Relaxed surfaces of Zn2SiTe4 (I-4)

Miller indices refer to the conventional cell with roughly a = 5.8 Å, c = 12.0 Å. A slab's termination, or an adsorbate's site, needn't be the most stable one. Unless it was free, the lattice is the bulk crystal's, which may come from another functional.

A (100) slab (4 Si, 16 Te and 8 Zn atoms), relaxed in r2SCAN+rVV10:
28
Lattice="5.8644 0 0 0 11.8298 0 0 0 26.3325" pbc="T T F"
Te 1.52 7.239 6.862
Te 4.439 10.449 7.235
Zn 0.092 8.584 8.429
Zn 2.548 6.403 8.956
Si 3.346 11.406 9.118
Te 4.464 1.617 10.01
Te 1.278 4.387 10.172
Te 1.5 10.279 10.219
Te 4.438 7.544 10.38
Zn 0.033 0.077 11.732
Zn 2.928 2.989 11.702
Si 5.828 5.911 11.705
Te 1.502 7.499 12.973
Te 4.246 10.298 13.077
Te 4.55 4.383 13.256
Te 1.43 1.584 13.36
Zn 2.899 5.992 14.601
Zn 0.004 8.904 14.631
Si 2.969 11.826 14.628
Te 4.359 1.629 15.953
Te 1.432 4.364 16.113
Te 1.654 10.302 16.16
Te 4.332 7.532 16.322
Si 5.451 5.491 17.215
Zn 0.384 0.488 17.377
Zn 2.84 2.669 17.904
Te 4.358 4.534 19.097
Te 1.412 1.324 19.47

A (001) slab (8 Si, 32 Te and 16 Zn atoms), relaxed in r2SCAN+rVV10 with the first 18 atoms held:
56
Lattice="5.8644 0 0 0 11.7287 0 0 0 37.9197" pbc="T T F"
Zn 0 0 16.002
Si 2.932 2.932 16.002
Zn 0 5.864 16.002
Si 2.932 8.797 16.002
Te 4.451 1.638 17.562
Te 1.413 4.226 17.562
Te 4.451 7.502 17.562
Te 1.413 10.091 17.562
Zn 2.932 0 18.96
Zn 2.932 5.864 18.96
Te 1.294 1.519 20.357
Te 4.57 4.345 20.357
Te 1.294 7.384 20.357
Te 4.57 10.21 20.357
Si 0 0 21.917
Zn 2.932 2.932 21.917
Si 0 5.864 21.917
Zn 2.932 8.797 21.917
Zn 2.932 0 8.498
Te 4.496 4.459 8.46
Te 1.369 7.269 8.46
Te 1.14 1.693 8.555
Te 4.725 10.035 8.555
Si 0 5.864 9.998
Si 0 0 10.141
Zn 3.014 3.144 10.121
Zn 2.85 8.585 10.12
Te 4.298 1.289 11.646
Te 1.566 10.44 11.646
Te 1.488 4.618 11.678
Te 4.377 7.111 11.678
Zn 0.005 2.948 13.034
Zn 5.86 8.781 13.034
Te 1.629 1.415 14.441
Te 4.22 4.449 14.443
Te 1.645 7.28 14.443
Te 4.236 10.313 14.441
Te 4.342 1.299 23.473
Te 1.511 4.572 23.481
Te 4.353 7.157 23.481
Te 1.523 10.429 23.473
Zn 0.001 2.93 24.885
Zn 5.863 8.799 24.886
Te 1.616 1.371 26.242
Te 4.248 10.358 26.242
Te 4.163 4.431 26.277
Te 1.701 7.298 26.277
Zn -0.001 5.864 27.745
Si 2.972 2.779 27.84
Si 2.892 8.95 27.84
Zn 0 0 27.91
Te 1.264 4.057 29.378
Zn 2.932 5.865 29.425
Te 4.599 7.672 29.378
Te 4.346 1.532 29.451
Te 1.517 10.196 29.451
